Relaxed structures: Fd-3m YIr2(111) on Pm-3m ZrRu(111)

3 cells of YIr2(111) on 4 of ZrRu(111), with [11-2] along [10-1]; the film is strained by +0.0% and +0.0% in the plane and +0.2% along its normal. The learned potential PET-MAD placed the film on the substrate, for up to three pairs of terminations. DFT then relaxed up to 6 Å on each side of the interface, with the rest of the substrate held and the rest of the film rigid, and the same atoms of each slab alone.

The interface (36 Ir, 28 Ru, 18 Y and 28 Zr atoms), relaxed in r2SCAN+rVV10:
110
Lattice="9.204 0 0 -4.602 7.9709 0 0 0 38.4" pbc="T T F"
Ru 2.299 1.32 6.588
Ru 6.901 1.32 6.588
Ru -0.002 5.306 6.588
Ru 4.6 5.306 6.588
Zr 2.302 3.979 7.152
Zr 6.904 3.979 7.152
Zr 0.001 7.964 7.152
Zr 4.603 7.964 7.152
Ru -0.001 2.655 8.174
Ru 4.601 2.655 8.174
Ru -2.302 6.64 8.174
Ru 2.3 6.64 8.174
Zr 2.302 1.326 9.049
Zr 6.904 1.326 9.049
Zr 0.001 5.312 9.049
Zr 4.603 5.312 9.049
Ru 2.3 3.983 9.987
Ru 6.902 3.983 9.987
Ru -0.001 7.969 9.987
Ru 4.601 7.969 9.987
Zr 0.001 2.657 10.92
Zr 4.603 2.657 10.92
Zr -2.3 6.642 10.92
Zr 2.302 6.642 10.92
Ru 2.301 1.328 11.882
Ru 6.903 1.328 11.882
Ru 0 5.314 11.882
Ru 4.602 5.314 11.882
Zr 0 0 12.821
Zr 4.602 0 12.821
Zr -2.301 3.985 12.821
Zr 2.301 3.985 12.821
Ru 0 2.644 13.736
Ru 4.609 2.662 13.729
Ru 2.29 6.644 13.728
Ru -2.299 6.64 13.751
Zr 2.305 1.306 14.703
Zr 6.902 1.326 14.693
Zr -0.027 5.308 14.709
Zr 4.619 5.338 14.696
Ru 2.302 3.989 15.443
Ru 4.575 0.029 15.568
Ru -2.258 3.985 15.572
Ru 4.582 7.93 15.572
Zr 4.764 2.68 16.631
Zr -0.084 2.467 16.679
Zr -2.303 6.642 16.724
Zr 2.195 6.786 16.655
Ru 2.305 1.342 17.348
Ru 4.592 5.291 17.345
Ru 0.015 5.308 17.356
Ru 6.852 1.335 17.465
Zr 2.291 3.982 17.91
Zr 4.027 1.318 19.355
Zr -0.832 3.888 19.383
Ir 1.078 6.631 19.439
Zr 3.825 6.785 19.356
Ir 0.733 1.602 19.468
Ir 5.22 3.801 19.452
Y -2.258 6.664 20.087
Y 6.947 1.34 20.357
Y 2.346 3.995 20.692
Ir 0.07 0.016 21.65
Ir 2.338 1.29 21.725
Ir -2.287 4.029 21.662
Ir -0.004 5.355 21.715
Ir 4.687 5.355 21.71
Ir 0.021 7.95 21.663
Ir 0.046 2.657 21.92
Ir 4.651 2.679 21.899
Ir 2.322 6.656 21.909
Y -2.264 6.657 23.368
Y 6.948 1.344 23.49
Y 2.341 4.003 23.628
Ir 3.859 1.294 23.953
Ir -0.766 4.045 23.957
Ir 3.922 6.66 23.954
Y 0.807 1.318 24.496
Y 5.428 4.007 24.496
Y 0.785 6.669 24.497
Ir 3.115 0.024 26.139
Ir 7.716 0.026 26.142
Ir 5.415 1.352 26.139
Ir -1.487 2.681 26.139
Ir 3.114 2.683 26.142
Ir 0.813 4.009 26.139
Ir -1.488 5.34 26.142
Ir 3.115 5.338 26.139
Ir -3.789 6.666 26.139
Y 0.815 1.353 27.742
Y 5.417 4.01 27.742
Y 0.815 6.667 27.742
Ir 6.952 1.353 28.338
Ir 2.35 4.01 28.338
Ir -2.252 6.667 28.338
Y 3.883 1.353 28.729
Y -0.719 4.01 28.729
Y 3.883 6.667 28.729
Ir 1.566 0.054 30.459
Ir -0.683 1.349 30.453
Ir 1.57 2.652 30.459
Ir 6.168 2.711 30.459
Ir 3.919 4.006 30.453
Ir -3.032 5.308 30.459
Ir 1.566 5.368 30.459
Ir -0.683 6.663 30.453
Ir 1.57 7.965 30.459
Y 3.891 1.35 31.871
Y -0.711 4.007 31.871
Y 3.891 6.664 31.871

The strained slab of Fd-3m YIr2(111) alone (36 Ir and 18 Y atoms), relaxed in r2SCAN+rVV10:
54
Lattice="9.204 0 0 -4.602 7.9709 0 0 0 25.6" pbc="T T F"
Ir 0.781 1.297 6.729
Ir 5.383 3.954 6.729
Ir 0.781 6.611 6.729
Y 6.938 1.333 7.139
Y 2.336 3.99 7.139
Y -2.266 6.647 7.139
Ir 2.318 1.315 8.829
Ir 0.028 2.637 8.83
Ir 4.613 2.619 8.773
Ir -2.284 3.972 8.829
Ir 0.011 5.276 8.773
Ir 4.63 5.294 8.83
Ir 2.318 6.629 8.829
Ir 4.613 7.933 8.773
Ir 0.028 7.951 8.83
Y 6.927 1.313 10.426
Y 2.325 3.97 10.426
Y -2.277 6.627 10.426
Ir 3.859 1.315 10.972
Ir -0.743 3.972 10.972
Ir 3.859 6.629 10.972
Y 0.792 1.314 11.475
Y 5.394 3.971 11.475
Y 0.792 6.628 11.475
Ir 5.398 1.321 13.14
Ir -1.504 2.65 13.14
Ir 3.097 2.652 13.143
Ir 0.796 3.978 13.14
Ir -1.505 5.309 13.143
Ir 3.098 5.307 13.14
Ir -3.806 6.635 13.14
Ir -1.504 7.964 13.14
Ir 3.097 7.966 13.143
Y 0.798 1.322 14.743
Y 5.4 3.979 14.743
Y 0.798 6.636 14.743
Ir 6.935 1.322 15.339
Ir 2.333 3.979 15.339
Ir -2.269 6.636 15.339
Y 3.866 1.322 15.73
Y -0.736 3.979 15.73
Y 3.866 6.636 15.73
Ir 1.549 0.023 17.46
Ir -0.7 1.318 17.454
Ir 1.552 2.621 17.46
Ir 6.151 2.68 17.46
Ir 3.902 3.975 17.454
Ir 1.549 5.337 17.46
Ir 6.154 5.277 17.46
Ir -0.7 6.632 17.454
Ir 1.552 7.934 17.46
Y 3.874 1.319 18.872
Y -0.728 3.976 18.872
Y 3.874 6.633 18.872

The interface (36 Ir, 28 Ru, 18 Y and 28 Zr atoms), relaxed in r2SCAN+rVV10:
110
Lattice="9.204 0 0 -4.602 7.9709 0 0 0 40.32" pbc="T T F"
Zr 0.001 2.656 7.343
Zr 4.603 2.656 7.343
Zr -2.3 6.641 7.343
Zr 2.302 6.641 7.343
Ru 2.299 1.324 8.289
Ru 6.901 1.324 8.289
Ru -0.002 5.309 8.289
Ru 4.6 5.309 8.289
Zr 2.3 3.983 9.036
Zr 6.902 3.983 9.036
Zr -0.001 7.969 9.036
Zr 4.601 7.969 9.036
Ru -0.002 2.654 10.011
Ru 4.6 2.654 10.011
Ru -2.303 6.64 10.011
Ru 2.299 6.64 10.011
Zr 2.3 1.328 10.966
Zr 6.902 1.328 10.966
Zr -0.001 5.313 10.966
Zr 4.601 5.313 10.966
Ru 2.3 3.984 11.91
Ru 6.902 3.984 11.91
Ru -0.001 7.969 11.91
Ru 4.601 7.969 11.91
Zr 0 2.657 12.863
Zr 4.602 2.657 12.863
Zr -2.301 6.642 12.863
Zr 2.301 6.642 12.863
Ru 2.301 1.328 13.802
Ru 6.903 1.328 13.802
Ru 0 5.314 13.802
Ru 4.602 5.314 13.802
Zr -2.287 3.989 14.747
Zr -0.001 0.003 14.755
Zr 2.283 3.996 14.752
Zr 0 7.954 14.775
Ru -2.305 6.632 15.645
Ru -0.012 2.681 15.669
Ru 4.604 2.663 15.662
Ru 2.307 6.631 15.654
Zr 6.885 1.329 16.596
Zr 2.305 1.375 16.583
Zr 4.57 5.284 16.61
Zr 0.024 5.315 16.712
Ru 6.854 3.994 17.51
Ru 0.018 7.933 17.545
Ru 4.569 7.97 17.453
Ru 2.333 4.024 17.556
Zr -2.386 6.649 18.385
Zr 2.407 6.644 18.577
Zr -0.04 2.69 18.652
Zr 4.639 2.698 18.657
Ru 2.38 1.299 19.033
Ru 6.814 1.39 19.057
Ru -0.328 5.293 19.358
Ru 4.662 5.322 19.359
Ir 6.698 4.157 20.377
Ir 1.092 7.143 20.723
Ir 1.081 1.586 20.99
Y 2.339 4.258 20.983
Y -1.705 7.125 21.389
Y 7.447 1.558 21.55
Ir 5.014 5.528 22.085
Ir 2.801 6.793 22.793
Ir 5.024 3.029 22.89
Ir -1.87 4.381 22.924
Ir 0.436 5.619 22.938
Ir 0.529 0.129 23.009
Ir 5.129 0.346 23.032
Ir 2.768 1.688 22.982
Ir 0.401 2.925 23.087
Y 2.748 4.332 24.397
Y 7.343 1.656 24.636
Y -1.855 6.982 24.583
Ir 4.312 1.709 25.103
Ir -0.37 4.328 25.119
Ir 4.218 6.934 25.08
Y 1.244 1.665 25.632
Y 5.782 4.321 25.569
Y 1.214 6.933 25.594
Ir 3.51 0.307 27.257
Ir 8.111 0.309 27.26
Ir 5.809 1.635 27.257
Ir -1.092 2.964 27.257
Ir 3.509 2.966 27.26
Ir 1.207 4.292 27.257
Ir -1.093 5.623 27.26
Ir 3.51 5.621 27.257
Ir -3.394 6.949 27.257
Y 1.209 1.636 28.86
Y 5.811 4.293 28.86
Y 1.209 6.95 28.86
Ir 7.346 1.636 29.456
Ir 2.744 4.293 29.456
Ir -1.857 6.95 29.456
Y 4.278 1.636 29.847
Y -0.324 4.293 29.847
Y 4.278 6.95 29.847
Ir 1.96 0.337 31.578
Ir 6.566 0.278 31.578
Ir -0.289 1.632 31.571
Ir 1.964 2.934 31.578
Ir 6.562 2.994 31.578
Ir 4.313 4.289 31.571
Ir -2.638 5.591 31.578
Ir 1.96 5.651 31.578
Ir -0.289 6.946 31.571
Y 4.285 1.633 32.989
Y -0.316 4.29 32.989
Y 4.286 6.947 32.989

The interface (36 Ir, 28 Ru, 18 Y and 28 Zr atoms), relaxed in r2SCAN+rVV10:
110
Lattice="9.204 0 0 -4.602 7.9709 0 0 0 38.4" pbc="T T F"
Zr 0.001 2.656 6.822
Zr 4.603 2.656 6.822
Zr -2.3 6.641 6.822
Zr 2.302 6.641 6.822
Ru 2.299 1.324 7.768
Ru 6.901 1.324 7.768
Ru -0.002 5.309 7.768
Ru 4.6 5.309 7.768
Zr 2.3 3.983 8.515
Zr 6.902 3.983 8.515
Zr -0.001 7.969 8.515
Zr 4.601 7.969 8.515
Ru -0.002 2.654 9.489
Ru 4.6 2.654 9.489
Ru -2.303 6.64 9.489
Ru 2.299 6.64 9.489
Zr 2.3 1.328 10.444
Zr 6.902 1.328 10.444
Zr -0.001 5.313 10.444
Zr 4.601 5.313 10.444
Ru 2.3 3.984 11.389
Ru 6.902 3.984 11.389
Ru -0.001 7.969 11.389
Ru 4.601 7.969 11.389
Zr 0 2.657 12.341
Zr 4.602 2.657 12.341
Zr -2.301 6.642 12.341
Zr 2.301 6.642 12.341
Ru 2.301 1.328 13.281
Ru 6.903 1.328 13.281
Ru 0 5.314 13.281
Ru 4.602 5.314 13.281
Zr 2.313 3.99 14.231
Zr 6.897 3.987 14.229
Zr 0.003 7.967 14.226
Zr 4.608 7.955 14.232
Ru 0.004 2.652 15.136
Ru 4.596 2.659 15.135
Ru -2.295 6.628 15.135
Ru 2.311 6.645 15.135
Zr 2.294 1.323 16.084
Zr 6.909 1.337 16.079
Zr 0.009 5.299 16.081
Zr 4.606 5.308 16.158
Ru 6.868 3.921 16.976
Ru 2.267 4.043 16.983
Ru -4.526 7.964 16.98
Ru 0 7.965 16.955
Zr 0.006 2.644 18.034
Zr 4.527 2.635 17.999
Zr -2.245 6.569 17.995
Zr 2.336 6.722 17.986
Ru 6.956 1.2 18.683
Ru 2.384 1.442 18.689
Ru -0.143 5.312 18.683
Ru 4.601 5.318 18.82
Y 6.326 3.088 20.421
Y 1.835 4.978 20.432
Y -3.478 7.883 20.443
Ir 3.287 2.63 20.749
Ir -1.548 5.505 20.774
Ir 2.961 7.816 20.751
Y 4.633 0.024 20.974
Y 0.032 2.653 21.609
Y 4.623 5.312 21.753
Ir 2.345 1.315 22.924
Ir 6.919 1.328 22.925
Ir 0.04 5.349 22.923
Ir 4.648 2.625 23.029
Ir -2.236 6.678 23.037
Ir 2.273 6.662 23.029
Ir 9.19 0.022 23.088
Ir 2.337 3.938 23.086
Ir -2.228 4.011 23.07
Y 4.642 0.015 24.569
Y 0.038 2.671 24.76
Y 4.646 5.323 24.818
Ir 1.561 0.039 25.17
Ir 6.205 2.659 25.168
Ir 1.564 5.299 25.172
Y 7.71 0.009 25.742
Y 3.108 2.666 25.742
Y -1.494 5.323 25.742
Ir 3.096 0.006 27.379
Ir 0.817 1.321 27.389
Ir 5.423 1.353 27.388
Ir -1.506 2.663 27.379
Ir 0.821 4.011 27.388
Ir 5.419 3.977 27.389
Ir 3.096 5.32 27.379
Ir 0.817 6.634 27.389
Ir -3.781 6.668 27.388
Y 7.713 0.005 29.022
Y 3.111 2.662 29.022
Y -1.491 5.319 29.022
Ir 4.646 0.01 29.486
Ir 0.044 2.667 29.486
Ir 4.646 5.324 29.486
Y 1.575 0.003 30.335
Y 6.177 2.66 30.335
Y 1.575 5.317 30.335
Ir 6.202 -0.001 31.597
Ir -0.732 1.322 31.6
Ir 3.863 1.347 31.608
Ir 1.6 2.656 31.597
Ir -0.739 4.005 31.608
Ir 3.87 3.979 31.6
Ir -3.002 5.313 31.597
Ir -0.732 6.636 31.6
Ir 3.863 6.661 31.608

The strained slab of Fd-3m YIr2(111) alone (36 Ir and 18 Y atoms), relaxed in r2SCAN+rVV10:
54
Lattice="9.204 0 0 -4.602 7.9709 0 0 0 25.6" pbc="T T F"
Y 6.165 2.645 7.154
Y 1.563 5.302 7.154
Y -3.039 7.959 7.154
Ir 3.096 2.644 7.638
Ir -1.506 5.3 7.638
Ir 3.096 7.957 7.638
Y 0.033 2.651 8.363
Y 4.635 5.308 8.363
Y 0.033 7.965 8.363
Ir 0.015 0 9.829
Ir 2.345 1.34 9.843
Ir 6.948 1.31 9.83
Ir 4.617 2.657 9.829
Ir -2.257 3.997 9.843
Ir 2.346 3.967 9.83
Ir 0.015 5.314 9.829
Ir -2.256 6.624 9.83
Ir 2.344 6.654 9.843
Y 0.035 2.653 11.562
Y 4.637 5.311 11.562
Y 0.035 7.967 11.562
Ir 6.168 2.65 11.965
Ir 1.566 5.307 11.965
Ir -3.036 7.964 11.965
Y 3.101 2.652 12.554
Y -1.5 5.309 12.554
Y 3.102 7.966 12.554
Ir 0.81 1.306 14.201
Ir 5.417 1.339 14.2
Ir -1.513 2.649 14.19
Ir 0.815 3.996 14.2
Ir 5.412 3.963 14.201
Ir 3.089 5.306 14.19
Ir 0.81 6.62 14.201
Ir -3.787 6.653 14.2
Ir -1.513 7.963 14.19
Y 3.104 2.648 15.833
Y -1.498 5.305 15.833
Y 3.104 7.962 15.833
Ir 0.037 2.653 16.298
Ir 4.639 5.31 16.298
Ir 0.037 7.967 16.298
Y 6.17 2.646 17.147
Y 1.568 5.303 17.147
Y -3.034 7.96 17.147
Ir -0.739 1.308 18.412
Ir 3.856 1.333 18.42
Ir 1.593 2.642 18.409
Ir -0.746 3.99 18.42
Ir 3.863 3.964 18.412
Ir -3.009 5.299 18.409
Ir -0.739 6.622 18.412
Ir 3.856 6.647 18.42
Ir 1.593 7.956 18.409
